Relaxed structures: F-43m AlSb(100) on Cmce P(010)

6 cells of AlSb(100) on 8 of P(010), with [011] along [001]; the film is strained by +2.9% and +0.5% in the plane and −1.8% along its normal. The learned potential PET-MAD placed the film on the substrate, for up to three pairs of terminations. DFT then relaxed up to 6 Å on each side of the interface, with the rest of the substrate held and the rest of the film rigid, and the same atoms of each slab alone.

The interface (48 Al, 160 P and 48 Sb atoms), relaxed in r2SCAN+rVV10:
256
Lattice="0 8.9673 0 -13.1486 -4.4837 0 0 0 61.44" pbc="T T F"
P -11.513 -2.591 6.781
P -8.226 -2.591 6.781
P -9.87 0.436 6.774
P -6.582 0.436 6.774
P -3.295 0.436 6.774
P -0.008 0.436 6.774
P -11.513 1.893 6.781
P -8.226 1.893 6.781
P -4.939 1.893 6.781
P -1.651 1.893 6.781
P -9.87 4.92 6.774
P -6.582 4.92 6.774
P -3.295 4.92 6.774
P -0.008 4.92 6.774
P -4.939 6.376 6.781
P -1.651 6.376 6.781
P -11.512 -1.809 8.871
P -8.225 -1.809 8.871
P -9.87 -0.346 8.866
P -6.583 -0.346 8.866
P -3.296 -0.346 8.866
P -11.512 2.674 8.871
P -8.225 2.674 8.871
P -4.938 2.674 8.871
P -1.651 2.674 8.871
P -9.87 4.137 8.866
P -6.583 4.137 8.866
P -3.296 4.137 8.866
P -0.009 4.137 8.866
P -4.938 7.158 8.871
P -1.651 7.158 8.871
P -0.009 8.621 8.866
P -9.861 -2.629 12.086
P -11.505 0.387 12.086
P -8.218 0.387 12.086
P -4.931 0.387 12.086
P -1.644 0.387 12.086
P -9.861 1.855 12.086
P -6.574 1.855 12.086
P -3.287 1.855 12.086
P 0 1.855 12.086
P -11.505 4.871 12.086
P -8.218 4.871 12.086
P -4.931 4.871 12.086
P -1.644 4.871 12.086
P -6.574 6.339 12.086
P -3.287 6.339 12.086
P 0 6.339 12.086
P -9.861 -1.855 14.197
P -6.574 -1.855 14.197
P -11.505 -0.387 14.197
P -8.218 -0.387 14.197
P -4.931 -0.387 14.197
P -1.644 -0.387 14.197
P -9.861 2.629 14.197
P -6.574 2.629 14.197
P -3.287 2.629 14.197
P 0 2.629 14.197
P -11.505 4.097 14.197
P -8.218 4.097 14.197
P -4.931 4.097 14.197
P -1.644 4.097 14.197
P -3.287 7.112 14.197
P 0 7.112 14.197
P -11.505 -2.629 17.416
P -8.218 -2.629 17.416
P -9.861 0.387 17.416
P -6.574 0.387 17.416
P -3.287 0.387 17.416
P 0 0.387 17.416
P -11.505 1.855 17.416
P -8.218 1.855 17.416
P -4.931 1.855 17.416
P -1.644 1.855 17.416
P -9.861 4.871 17.416
P -6.574 4.871 17.416
P -3.287 4.871 17.416
P 0 4.871 17.416
P -4.931 6.339 17.416
P -1.644 6.339 17.416
P -11.505 -1.855 19.527
P -8.218 -1.855 19.527
P -9.861 -0.387 19.527
P -6.574 -0.387 19.527
P -3.287 -0.387 19.527
P -11.505 2.629 19.527
P -8.218 2.629 19.527
P -4.931 2.629 19.527
P -1.644 2.629 19.527
P -9.861 4.097 19.527
P -6.574 4.097 19.527
P -3.287 4.097 19.527
P 0 4.097 19.527
P -4.931 7.112 19.527
P -1.644 7.112 19.527
P 0 8.58 19.527
P -9.861 -2.629 22.745
P -11.505 0.387 22.745
P -8.218 0.387 22.745
P -4.931 0.387 22.745
P -1.644 0.387 22.745
P -9.861 1.855 22.745
P -6.574 1.855 22.745
P -3.287 1.855 22.745
P 0 1.855 22.745
P -11.505 4.871 22.745
P -8.218 4.871 22.745
P -4.931 4.871 22.745
P -1.644 4.871 22.745
P -6.574 6.339 22.745
P -3.287 6.339 22.745
P 0 6.339 22.745
P -9.861 -1.855 24.857
P -6.574 -1.855 24.857
P -11.505 -0.387 24.857
P -8.218 -0.387 24.857
P -4.931 -0.387 24.857
P -1.644 -0.387 24.857
P -9.861 2.629 24.857
P -6.574 2.629 24.857
P -3.287 2.629 24.857
P 0 2.629 24.857
P -11.505 4.097 24.857
P -8.218 4.097 24.857
P -4.931 4.097 24.857
P -1.644 4.097 24.857
P -3.287 7.112 24.857
P 0 7.112 24.857
P -9.855 0.467 27.896
P -0.005 0.449 28.037
P -9.855 4.873 27.964
P -6.554 4.933 28.04
P -11.473 -2.606 28.099
P -8.236 -2.607 28.1
P -13.136 0.379 28.084
P -6.576 0.383 28.087
P -3.264 0.413 28.147
P -11.534 1.909 28.056
P -8.179 1.912 28.055
P -1.651 1.929 28.11
P -3.298 4.895 28.146
P -4.909 6.414 28.108
P -4.934 1.845 28.17
P -1.628 6.327 28.172
P -9.855 -0.198 30.037
P -9.856 4.116 30.125
P -11.406 -1.769 30.234
P -8.302 -1.768 30.234
P -13.128 -0.35 30.247
P -6.583 -0.347 30.249
P -11.504 2.645 30.198
P -8.208 2.645 30.197
P -13.077 4.214 30.169
P -6.636 4.214 30.172
P -3.311 -0.307 30.29
P -1.626 2.642 30.258
P -4.96 2.753 30.28
P -3.246 4.177 30.288
P -4.934 7.131 30.256
P -1.6 7.234 30.283
Al -9.844 -2.209 32.526
Al -5.346 2.225 32.815
Al -1.198 6.712 32.816
Sb -9.843 4.259 33.333
Sb -5.442 -0.293 33.409
Sb -9.843 0.26 33.37
Sb -1.099 0.257 33.419
Sb -1.1 4.194 33.412
Sb -5.442 4.739 33.415
Al -12.006 -0.084 34.956
Al -7.681 -0.085 34.956
Al -3.258 -0.096 35.008
Al -12.028 4.41 34.952
Al -7.659 4.41 34.953
Al -3.286 4.388 35.008
Sb -12.035 -2.321 36.469
Sb -7.655 -2.321 36.47
Sb -3.271 2.149 36.498
Sb -12.034 2.165 36.46
Sb -7.655 2.164 36.461
Sb -3.269 6.633 36.497
Al -9.845 -2.319 38.009
Al -9.845 2.165 38.009
Al -5.462 2.165 38.009
Al -1.079 2.165 38.009
Al -5.462 6.649 38.009
Al -1.079 6.649 38.009
Sb -9.845 -0.077 39.503
Sb -5.462 -0.077 39.503
Sb -1.079 -0.077 39.503
Sb -9.845 4.407 39.503
Sb -5.462 4.407 39.503
Sb -1.079 4.407 39.503
Al -12.036 -0.077 41.037
Al -7.653 -0.077 41.037
Al -3.27 -0.077 41.037
Al -12.036 4.407 41.037
Al -7.653 4.407 41.037
Al -3.27 4.407 41.037
Sb -12.036 -2.318 42.531
Sb -7.653 -2.318 42.531
Sb -12.036 2.165 42.531
Sb -7.653 2.165 42.531
Sb -3.27 2.165 42.531
Sb -3.27 6.649 42.531
Al -9.845 -2.319 44.065
Al -9.845 2.165 44.065
Al -5.462 2.165 44.065
Al -1.079 2.165 44.065
Al -5.462 6.649 44.065
Al -1.079 6.649 44.065
Sb -9.845 -0.077 45.559
Sb -5.462 -0.077 45.559
Sb -1.079 -0.077 45.559
Sb -9.845 4.407 45.559
Sb -5.462 4.407 45.559
Sb -1.079 4.407 45.559
Al -12.036 -0.077 47.093
Al -7.653 -0.077 47.093
Al -3.27 -0.077 47.093
Al -12.036 4.407 47.093
Al -7.653 4.407 47.093
Al -3.27 4.407 47.093
Sb -12.036 -2.318 48.587
Sb -7.653 -2.318 48.587
Sb -12.036 2.165 48.587
Sb -7.653 2.165 48.587
Sb -3.27 2.165 48.587
Sb -3.27 6.649 48.587
Al -9.845 -2.319 50.121
Al -9.845 2.165 50.121
Al -5.462 2.165 50.121
Al -1.079 2.165 50.121
Al -5.462 6.649 50.121
Al -1.079 6.649 50.121
Sb -5.456 -0.112 51.613
Sb -9.838 -0.039 51.609
Sb -1.072 -0.039 51.609
Sb -9.839 4.371 51.613
Sb -5.455 4.445 51.609
Sb -1.073 4.371 51.613
Al -12.027 -0.071 53.196
Al -7.652 -0.07 53.195
Al -3.261 -0.071 53.196
Al -12.034 4.413 53.195
Al -7.644 4.412 53.196
Al -3.269 4.413 53.195
Al -9.847 2.184 54.084
Al -1.081 2.184 54.084
Al -5.464 6.668 54.084
Sb -11.759 -2.312 54.741
Sb -7.931 -2.312 54.738
Sb -12.314 2.172 54.738
Sb -7.376 2.172 54.741
Sb -3.549 2.172 54.738
Sb -2.993 6.655 54.741

The strained slab of F-43m AlSb(100) alone (48 Al and 48 Sb atoms), relaxed in r2SCAN+rVV10:
96
Lattice="0 8.9673 0 -13.1486 -4.4837 0 0 0 34.56" pbc="T T F"
Sb -5.457 -0.414 6.534
Sb -9.84 0.111 6.534
Sb -1.075 0.111 6.536
Sb -9.839 4.07 6.533
Sb -1.074 4.07 6.534
Sb -5.458 4.595 6.535
Al -9.835 -2.393 6.94
Al -5.453 2.09 6.941
Al -1.07 6.574 6.942
Al -12.032 -0.152 8.161
Al -3.267 -0.152 8.161
Al -7.649 -0.149 8.16
Al -12.031 4.335 8.16
Al -7.65 4.332 8.161
Al -3.266 4.334 8.16
Sb -12.022 -2.392 9.706
Sb -7.662 -2.392 9.704
Sb -12.045 2.092 9.704
Sb -7.639 2.091 9.706
Sb -3.279 2.091 9.704
Sb -3.256 6.575 9.706
Al -9.842 -2.394 11.243
Al -9.842 2.09 11.243
Al -5.459 2.09 11.243
Al -1.076 2.09 11.243
Al -5.459 6.574 11.243
Al -1.076 6.574 11.243
Sb -9.842 -0.152 12.737
Sb -5.459 -0.152 12.737
Sb -1.076 -0.152 12.737
Sb -9.842 4.332 12.737
Sb -5.459 4.332 12.737
Sb -1.076 4.332 12.737
Al -12.033 -0.152 14.271
Al -7.651 -0.152 14.271
Al -3.268 -0.152 14.271
Al -12.033 4.332 14.271
Al -7.651 4.332 14.271
Al -3.268 4.332 14.271
Sb -12.033 -2.393 15.765
Sb -7.651 -2.393 15.765
Sb -12.033 2.09 15.765
Sb -7.651 2.09 15.765
Sb -3.268 2.09 15.765
Sb -3.268 6.574 15.765
Al -9.842 -2.394 17.299
Al -9.842 2.09 17.299
Al -5.459 2.09 17.299
Al -1.076 2.09 17.299
Al -5.459 6.574 17.299
Al -1.076 6.574 17.299
Sb -9.842 -0.152 18.793
Sb -5.459 -0.152 18.793
Sb -1.076 -0.152 18.793
Sb -9.842 4.332 18.793
Sb -5.459 4.332 18.793
Sb -1.076 4.332 18.793
Al -12.033 -0.152 20.327
Al -7.651 -0.152 20.327
Al -3.268 -0.152 20.327
Al -12.033 4.332 20.327
Al -7.651 4.332 20.327
Al -3.268 4.332 20.327
Sb -12.033 -2.393 21.821
Sb -7.651 -2.393 21.821
Sb -12.033 2.09 21.821
Sb -7.651 2.09 21.821
Sb -3.268 2.09 21.821
Sb -3.268 6.574 21.821
Al -9.842 -2.394 23.355
Al -9.842 2.09 23.355
Al -5.459 2.09 23.355
Al -1.076 2.09 23.355
Al -5.459 6.574 23.355
Al -1.076 6.574 23.355
Sb -5.453 -0.187 24.848
Sb -9.835 -0.114 24.843
Sb -1.07 -0.114 24.843
Sb -9.836 4.296 24.848
Sb -1.071 4.296 24.848
Sb -5.453 4.37 24.843
Al -12.025 -0.146 26.43
Al -7.649 -0.145 26.43
Al -3.259 -0.146 26.43
Al -12.032 4.338 26.43
Al -7.642 4.337 26.43
Al -3.266 4.338 26.43
Al -9.844 2.109 27.318
Al -1.079 2.109 27.318
Al -5.461 6.593 27.318
Sb -11.756 -2.387 27.975
Sb -7.929 -2.387 27.972
Sb -12.312 2.097 27.972
Sb -7.374 2.097 27.975
Sb -3.546 2.097 27.972
Sb -2.991 6.58 27.975

The interface (48 Al, 160 P and 48 Sb atoms), relaxed in r2SCAN+rVV10:
256
Lattice="0 8.9673 0 -13.1486 -4.4837 0 0 0 64" pbc="T T F"
P -11.513 -2.591 7.401
P -8.226 -2.591 7.401
P -9.87 0.436 7.394
P -6.582 0.436 7.394
P -3.295 0.436 7.394
P -0.008 0.436 7.394
P -11.513 1.893 7.401
P -8.226 1.893 7.401
P -4.939 1.893 7.401
P -1.651 1.893 7.401
P -9.87 4.92 7.394
P -6.582 4.92 7.394
P -3.295 4.92 7.394
P -0.008 4.92 7.394
P -4.939 6.376 7.401
P -1.651 6.376 7.401
P -11.512 -1.809 9.491
P -8.225 -1.809 9.491
P -9.87 -0.346 9.486
P -6.583 -0.346 9.486
P -3.296 -0.346 9.486
P -11.512 2.674 9.491
P -8.225 2.674 9.491
P -4.938 2.674 9.491
P -1.651 2.674 9.491
P -9.87 4.137 9.486
P -6.583 4.137 9.486
P -3.296 4.137 9.486
P -0.009 4.137 9.486
P -4.938 7.158 9.491
P -1.651 7.158 9.491
P -0.009 8.621 9.486
P -9.861 -2.629 12.706
P -11.505 0.387 12.706
P -8.218 0.387 12.706
P -4.931 0.387 12.706
P -1.644 0.387 12.706
P -9.861 1.855 12.706
P -6.574 1.855 12.706
P -3.287 1.855 12.706
P 0 1.855 12.706
P -11.505 4.871 12.706
P -8.218 4.871 12.706
P -4.931 4.871 12.706
P -1.644 4.871 12.706
P -6.574 6.339 12.706
P -3.287 6.339 12.706
P 0 6.339 12.706
P -9.861 -1.855 14.817
P -6.574 -1.855 14.817
P -11.505 -0.387 14.817
P -8.218 -0.387 14.817
P -4.931 -0.387 14.817
P -1.644 -0.387 14.817
P -9.861 2.629 14.817
P -6.574 2.629 14.817
P -3.287 2.629 14.817
P 0 2.629 14.817
P -11.505 4.097 14.817
P -8.218 4.097 14.817
P -4.931 4.097 14.817
P -1.644 4.097 14.817
P -3.287 7.112 14.817
P 0 7.112 14.817
P -11.505 -2.629 18.035
P -8.218 -2.629 18.035
P -9.861 0.387 18.035
P -6.574 0.387 18.035
P -3.287 0.387 18.035
P 0 0.387 18.035
P -11.505 1.855 18.035
P -8.218 1.855 18.035
P -4.931 1.855 18.035
P -1.644 1.855 18.035
P -9.861 4.871 18.035
P -6.574 4.871 18.035
P -3.287 4.871 18.035
P 0 4.871 18.035
P -4.931 6.339 18.035
P -1.644 6.339 18.035
P -11.505 -1.855 20.146
P -8.218 -1.855 20.146
P -9.861 -0.387 20.146
P -6.574 -0.387 20.146
P -3.287 -0.387 20.146
P -11.505 2.629 20.146
P -8.218 2.629 20.146
P -4.931 2.629 20.146
P -1.644 2.629 20.146
P -9.861 4.097 20.146
P -6.574 4.097 20.146
P -3.287 4.097 20.146
P 0 4.097 20.146
P -4.931 7.112 20.146
P -1.644 7.112 20.146
P 0 8.58 20.146
P -9.861 -2.629 23.365
P -11.505 0.387 23.365
P -8.218 0.387 23.365
P -4.931 0.387 23.365
P -1.644 0.387 23.365
P -9.861 1.855 23.365
P -6.574 1.855 23.365
P -3.287 1.855 23.365
P 0 1.855 23.365
P -11.505 4.871 23.365
P -8.218 4.871 23.365
P -4.931 4.871 23.365
P -1.644 4.871 23.365
P -6.574 6.339 23.365
P -3.287 6.339 23.365
P 0 6.339 23.365
P -9.861 -1.855 25.476
P -6.574 -1.855 25.476
P -11.505 -0.387 25.476
P -8.218 -0.387 25.476
P -4.931 -0.387 25.476
P -1.644 -0.387 25.476
P -9.861 2.629 25.476
P -6.574 2.629 25.476
P -3.287 2.629 25.476
P 0 2.629 25.476
P -11.505 4.097 25.476
P -8.218 4.097 25.476
P -4.931 4.097 25.476
P -1.644 4.097 25.476
P -3.287 7.112 25.476
P 0 7.112 25.476
P -9.784 0.403 28.555
P -1.684 1.667 28.648
P -11.503 1.831 28.571
P -8.17 1.883 28.585
P -0.073 4.887 28.556
P -8.178 6.15 28.648
P -1.688 6.366 28.586
P -6.551 0.443 28.724
P -3.306 4.927 28.726
P -11.506 -2.76 28.796
P -4.794 1.759 28.887
P -5.066 6.239 28.892
P -3.256 0.173 29.017
P -0.03 0.265 28.964
P -9.832 4.749 28.964
P -6.605 4.657 29.023
P -8.19 -1.664 30.6
P -11.503 2.655 30.646
P -1.669 2.816 30.601
P -13.142 -0.288 30.713
P -9.867 -0.286 30.713
P -11.504 -1.804 30.823
P -6.575 -0.235 30.894
P -3.284 4.246 30.895
P -4.859 2.655 31.009
P -5.001 7.14 31.01
P -13.132 4.1 31.163
P -9.875 4.1 31.163
P -3.293 -0.422 31.252
P -6.565 4.061 31.258
P -8.244 2.578 31.446
P -1.615 7.062 31.441
Sb -1.661 1.575 32.789
Sb -8.198 6.061 32.786
Sb -11.505 1.43 32.886
Al -4.252 2.238 33.465
Al -5.606 6.721 33.465
Al -9.224 2.546 33.735
Al -0.636 7.032 33.732
Al -12.804 -1.951 34.199
Al -10.204 -1.952 34.199
Sb -4.957 0.028 34.944
Sb -4.901 4.511 34.945
Sb -9.25 0.289 35.328
Sb -0.607 4.775 35.328
Sb -0.528 0.151 35.426
Sb -9.33 4.636 35.426
Al -2.834 0.106 36.739
Al -7.024 4.59 36.739
Al -7.033 0.129 36.752
Al -11.503 0.202 36.794
Al -2.825 4.613 36.752
Al -11.503 4.579 36.904
Sb -11.503 -2.113 38.276
Sb -7.12 -2.113 38.276
Sb -11.503 2.371 38.276
Sb -7.12 2.371 38.276
Sb -2.737 2.371 38.276
Sb -2.737 6.854 38.276
Al -9.312 -2.113 39.81
Al -9.312 2.37 39.81
Al -4.929 2.37 39.81
Al -0.546 2.37 39.81
Al -4.929 6.854 39.81
Al -0.546 6.854 39.81
Sb -9.312 0.129 41.304
Sb -4.929 0.129 41.304
Sb -0.546 0.129 41.304
Sb -9.312 4.612 41.304
Sb -4.929 4.612 41.304
Sb -0.546 4.612 41.304
Al -11.503 0.129 42.838
Al -7.12 0.129 42.838
Al -2.737 0.129 42.838
Al -11.503 4.612 42.838
Al -7.12 4.612 42.838
Al -2.737 4.612 42.838
Sb -11.503 -2.113 44.332
Sb -7.12 -2.113 44.332
Sb -11.503 2.371 44.332
Sb -7.12 2.371 44.332
Sb -2.737 2.371 44.332
Sb -2.737 6.854 44.332
Al -9.312 -2.113 45.866
Al -9.312 2.37 45.866
Al -4.929 2.37 45.866
Al -0.546 2.37 45.866
Al -4.929 6.854 45.866
Al -0.546 6.854 45.866
Sb -9.312 0.129 47.36
Sb -4.929 0.129 47.36
Sb -0.546 0.129 47.36
Sb -9.312 4.612 47.36
Sb -4.929 4.612 47.36
Sb -0.546 4.612 47.36
Al -11.503 0.129 48.894
Al -7.12 0.129 48.894
Al -2.737 0.129 48.894
Al -11.503 4.612 48.894
Al -7.12 4.612 48.894
Al -2.737 4.612 48.894
Sb -11.503 -2.113 50.388
Sb -7.12 -2.113 50.388
Sb -11.503 2.371 50.388
Sb -7.12 2.371 50.388
Sb -2.737 2.371 50.388
Sb -2.737 6.854 50.388
Al -9.291 -2.107 51.911
Al -9.335 2.379 51.919
Al -4.908 2.377 51.911
Al -0.569 2.379 51.919
Al -4.952 6.862 51.919
Al -0.525 6.86 51.911
Sb -9.303 0.132 53.417
Sb -4.918 0.14 53.424
Sb -0.537 0.132 53.417
Sb -9.301 4.623 53.424
Sb -4.92 4.616 53.417
Sb -0.535 4.623 53.424
Al -11.496 -3.682 54.787
Al -11.491 -0.532 54.789
Al -2.725 -0.532 54.789
Al -7.113 0.802 54.787
Al -7.108 3.951 54.789
Al -2.73 5.285 54.787
Sb -11.591 -2.109 56.782
Sb -7.208 2.375 56.782
Sb -2.825 6.858 56.782

The strained slab of F-43m AlSb(100) alone (48 Al and 48 Sb atoms), relaxed in r2SCAN+rVV10:
96
Lattice="0 8.9673 0 -13.1486 -4.4837 0 0 0 38.4" pbc="T T F"
Sb -2.738 2.342 6.736
Sb -7.121 -2.365 6.753
Sb -11.502 2.013 6.77
Al -8.672 -2.12 8.727
Al -13.058 2.345 8.729
Al -9.947 2.358 8.729
Al -4.288 2.357 8.727
Al -1.188 2.358 8.727
Al -5.569 6.832 8.729
Sb -9.282 0.12 10.09
Sb -4.931 0.108 10.084
Sb -0.532 0.111 10.082
Sb -9.338 4.604 10.085
Sb -4.924 4.591 10.09
Sb -0.555 4.591 10.092
Al -11.495 0.077 11.632
Al -2.733 0.073 11.636
Al -7.128 4.559 11.633
Al -7.109 0.106 11.655
Al -11.507 4.591 11.656
Al -2.739 4.587 11.651
Sb -11.5 -2.151 13.14
Sb -7.117 -2.151 13.14
Sb -11.5 2.333 13.14
Sb -7.117 2.333 13.14
Sb -2.734 2.333 13.14
Sb -2.734 6.817 13.14
Al -9.308 -2.151 14.674
Al -9.308 2.333 14.674
Al -4.926 2.333 14.674
Al -0.543 2.333 14.674
Al -4.926 6.816 14.674
Al -0.543 6.816 14.674
Sb -9.308 0.091 16.168
Sb -4.926 0.091 16.168
Sb -0.543 0.091 16.168
Sb -9.308 4.575 16.168
Sb -4.926 4.575 16.168
Sb -0.543 4.575 16.168
Al -11.5 0.091 17.702
Al -7.117 0.091 17.702
Al -2.734 0.091 17.702
Al -11.5 4.574 17.702
Al -7.117 4.574 17.702
Al -2.734 4.575 17.702
Sb -11.5 -2.151 19.196
Sb -7.117 -2.151 19.196
Sb -11.5 2.333 19.196
Sb -7.117 2.333 19.196
Sb -2.734 2.333 19.196
Sb -2.734 6.817 19.196
Al -9.308 -2.151 20.73
Al -9.308 2.333 20.73
Al -4.926 2.333 20.73
Al -0.543 2.333 20.73
Al -4.926 6.816 20.73
Al -0.543 6.816 20.73
Sb -9.308 0.091 22.225
Sb -4.926 0.091 22.225
Sb -0.543 0.091 22.225
Sb -9.308 4.575 22.225
Sb -4.926 4.575 22.225
Sb -0.543 4.575 22.225
Al -11.5 0.091 23.759
Al -7.117 0.091 23.759
Al -2.734 0.091 23.759
Al -11.5 4.574 23.759
Al -7.117 4.574 23.759
Al -2.734 4.575 23.759
Sb -11.5 -2.151 25.253
Sb -7.117 -2.151 25.253
Sb -11.5 2.333 25.253
Sb -7.117 2.333 25.253
Sb -2.734 2.333 25.253
Sb -2.734 6.817 25.253
Al -9.288 -2.145 26.776
Al -9.332 2.341 26.784
Al -4.905 2.339 26.776
Al -0.566 2.341 26.784
Al -4.949 6.825 26.784
Al -0.522 6.823 26.776
Sb -9.299 0.094 28.281
Sb -4.915 0.102 28.288
Sb -0.534 0.094 28.281
Sb -9.298 4.586 28.288
Sb -4.916 4.578 28.281
Sb -0.532 4.586 28.288
Al -11.493 -3.719 29.651
Al -11.488 -0.57 29.653
Al -2.722 -0.57 29.653
Al -7.11 0.764 29.651
Al -7.105 3.913 29.653
Al -2.727 5.248 29.651
Sb -11.588 -2.147 31.646
Sb -7.205 2.337 31.646
Sb -2.822 6.821 31.646
